Relaxed point defects in SSe2 (C2)

Each is one defect in a periodic cell, named by the atoms that it adds and removes. Nearby atoms may have rearranged, and its site needn't be the most stable one. Unless it was free, the lattice is the bulk crystal's, which may come from another functional.

One Se vacancy (S16Se31, charge -4), loosely relaxed in r2SCAN+rVV10:
47
Lattice="7.2883 8.8963 -0.0115 -7.2883 8.8963 0.0115 7.1881 0 9.6357" pbc="T T T"
S 0.077 5.169 0.045
S 3.578 11.843 0.072
S 0.379 1.275 0.233
Se -2.27 6.032 1.537
Se 4.15 6.21 1.518
Se 4.311 10.262 1.474
Se 0.679 12.881 1.525
Se 1.223 17.398 1.477
Se 0.752 8.528 1.601
Se -2.842 10.648 1.555
Se -0.197 4.626 2.961
Se 6.757 8.269 3.05
Se 3.122 14.952 3.116
Se -0.991 12.903 3.224
Se 2.772 1.712 3.275
Se 2.578 6.216 3.33
Se -0.905 8.43 3.349
Se 2.618 10.819 3.332
S 7.256 5.346 4.734
S 7.202 9.709 4.688
S 3.885 7.443 4.76
S 3.775 12.038 4.77
S 3.622 16.341 4.767
S 3.599 3.026 4.867
S -0.05 5.579 4.947
S -0.29 9.8 4.971
Se 4.55 6.049 6.32
Se 8.088 8.457 6.315
Se 4.372 10.596 6.336
Se 0.743 12.807 6.281
Se 0.938 8.65 6.418
Se 7.84 12.892 6.398
Se 4.349 15.073 6.445
Se 4.367 1.671 6.503
Se 2.479 10.344 7.821
Se 9.768 5.975 7.977
Se 6.373 8.335 8.001
Se 6.477 3.901 8.098
Se 2.874 6.182 8.071
Se 9.842 10.693 8.069
Se 6.134 12.758 8.069
Se 13.057 9.191 9.109
S 10.442 7.428 9.534
S 3.846 7.43 9.595
S 7.033 9.756 9.594
S 3.467 11.878 9.624
S 6.988 14.186 9.587

One S vacancy (S15Se32, charge -4), loosely relaxed in r2SCAN+rVV10:
47
Lattice="7.2883 8.8963 -0.0115 -7.2883 8.8963 0.0115 7.1881 0 9.6357" pbc="T T T"
S 3.879 7.507 0.025
S 3.679 12.11 0.047
S -3.629 11.903 0.078
S 0.087 14.346 0.117
Se 5.095 10.909 1.358
Se 0.937 0.276 1.455
Se -2.917 6.071 1.515
Se 0.791 8.564 1.516
Se 0.817 4.287 1.569
Se 4.506 6.12 1.627
Se -2.963 10.484 1.647
Se 0.808 12.784 1.673
Se 6.076 12.52 2.92
Se 6.695 8.582 3.124
Se 2.55 1.536 3.218
Se -0.949 8.161 3.157
Se 2.708 14.996 3.214
Se 2.789 6.281 3.312
Se -0.943 12.792 3.294
Se 2.368 10.594 3.473
S -0.537 9.652 4.696
S 3.586 11.909 4.705
S 7.188 5.286 4.806
S 3.862 7.54 4.838
S 7.173 9.97 4.828
S 3.622 16.287 4.789
S -0.132 5.304 4.855
S 3.707 2.883 4.99
Se 0.803 8.738 6.253
Se 4.49 6.104 6.399
Se 8.103 8.625 6.374
Se 4.375 10.712 6.406
Se 0.818 12.826 6.351
Se 7.941 12.917 6.409
Se 4.432 14.922 6.377
Se 4.395 1.474 6.538
Se 2.711 6.234 7.978
Se 6.39 8.406 8.002
Se 6.467 3.756 8.054
Se 10.084 6.198 8.101
Se -0.535 8.32 8.08
Se 2.611 10.672 8.068
Se 6.363 13.009 8.207
Se 10.062 10.611 8.304
S 7.064 5.329 9.544
S 3.567 7.512 9.592
S 7 9.825 9.614

One S vacancy (S15Se32, charge -3, atomic moments summing to 0.6 μB), loosely relaxed in r2SCAN+rVV10:
47
Lattice="7.2883 8.8963 -0.0115 -7.2883 8.8963 0.0115 7.1881 0 9.6357" pbc="T T T"
S -3.532 7.512 0.033
S -0.051 9.721 0.023
S -3.51 11.83 0.019
S 3.618 11.983 0.004
S 0.075 14.372 0.02
Se 0.937 4.089 1.42
Se 4.482 6.191 1.528
Se 0.807 8.298 1.53
Se 8.193 9.04 1.528
Se -2.719 6.097 1.61
Se -2.956 10.467 1.644
Se 4.631 10.738 1.573
Se 0.772 12.897 1.575
Se 2.806 10.428 3.123
Se 2.538 1.669 3.212
Se 2.747 6.101 3.194
Se 6.538 8.743 3.151
Se -0.944 12.81 3.221
Se 2.782 14.979 3.184
Se -0.802 8.302 3.269
Se 6.231 13.129 3.56
S -0.025 9.81 4.735
S 7.177 5.308 4.761
S 3.627 7.509 4.75
S 3.329 11.828 4.766
S 3.582 16.265 4.803
S 3.701 3.02 4.867
S 0.118 5.497 4.929
S 7.163 9.963 4.899
Se 4.472 6.208 6.343
Se 4.46 1.619 6.407
Se 7.95 3.961 6.364
Se 8.016 8.485 6.369
Se 4.205 10.607 6.412
Se 8.21 12.968 6.434
Se 4.303 14.83 6.364
Se 0.82 8.63 6.476
Se 9.968 6.09 8.045
Se -0.848 8.391 8.023
Se 6.324 8.403 8.047
Se 6.282 3.935 8.075
Se 2.806 6.217 8.075
Se 10.061 10.546 8.095
Se 2.506 10.564 8.112
Se 6.52 12.939 8.098
S 7.12 5.352 9.594
S 10.896 7.497 9.569
